Crystal record: Zr4PdAu (I422)

Zr4PdAu was modelled from Zr4PtCu (I422; itself a constructed crystal) by replacing Pt by Pd, then replacing Cu by Au.

Structure relaxed by r2SCAN in our DFT code. Relaxed separately: the hybrid HSE06 (our DFT code) and PBEsol (our DFT code).

Computing times, on virtual CPUs of a shared AMD EPYC server
Method | k-points | One run
r2SCAN (our DFT code) | 8×8×8 | 71 s on 1 CPU
PBEsol (our DFT code) | 8×8×8 | 43 s on 1 CPU
MS-B86bl (VASP) | 8×8×8 | not given
r2SCAN+SOC (our DFT code) | 8×8×8 | 2.5 min on 1 CPU
HSE06 (our DFT code) | 7×7×7 | 69 s on 6 CPUs
RPA@r2SCAN (VASP) | n/a | not given
One run is the wall time to compute the 6-atom cell from scratch, at fixed geometry with those k-points, plus any analysis of its bands, orbitals and charges, which differs between methods. The RPA's time for a cell covers about twenty starts of its program, on the primitive cell and several k-meshes, which count as one run.

HSE06 tends to make a metal's bands too wide and its moments too large, so a GGA is often nearer to measurement. The density of states is a broadened average over interpolated bands, and can be 20% or more from the value at the Fermi level itself.

Property | r2SCAN | HSE06 | PBEsol
Formation energy (eV/atom) | −0.460 | −0.443 | −0.457
Volume per atom (Å³) | 20.64 | 20.54 | 20.01
Bulk modulus (GPa) | n/a | n/a | 136
Density of states at E_F (states/eV per atom) | 0.92 | 0.70 | 1.04
Shear modulus (GPa) | n/a | n/a | 29
Debye temperature from elasticity (K) | n/a | n/a | 220

It has no band gap in r2SCAN, and the states at the Fermi level are mainly Zr d. It has none in HSE06 either.

At 0 K, r2SCAN finds no imaginary vibration at the zone centre, though HSE06 finds almost no stiffness against one strain. The RPA's numerical error is about 5 meV per atom in a crystal with a clear gap and 15 in one without, or at times three times that, so it doesn't resolve smaller differences. In RPA@r2SCAN (VASP), at the r2SCAN geometry, this crystal's formation energy from the elements is −0.418 eV/atom.

The crystal is tetragonal (I422). Its primitive cell in JSON:
{"lattice_angstrom": [[-3.3758, 3.3758, 2.7167], [3.3758, -3.3758, 2.7167], [3.3758, 3.3758, -2.7167]], "species": ["Au", "Zr", "Zr", "Zr", "Zr", "Pd"], "fractional": [[0.5, 0.5, 0.0], [0.9061, 0.4061, 0.8122], [0.4061, 0.5939, 0.5], [0.5939, 0.0939, 0.1878], [0.0939, 0.9061, 0.5], [0.0, 0.0, 0.0]]}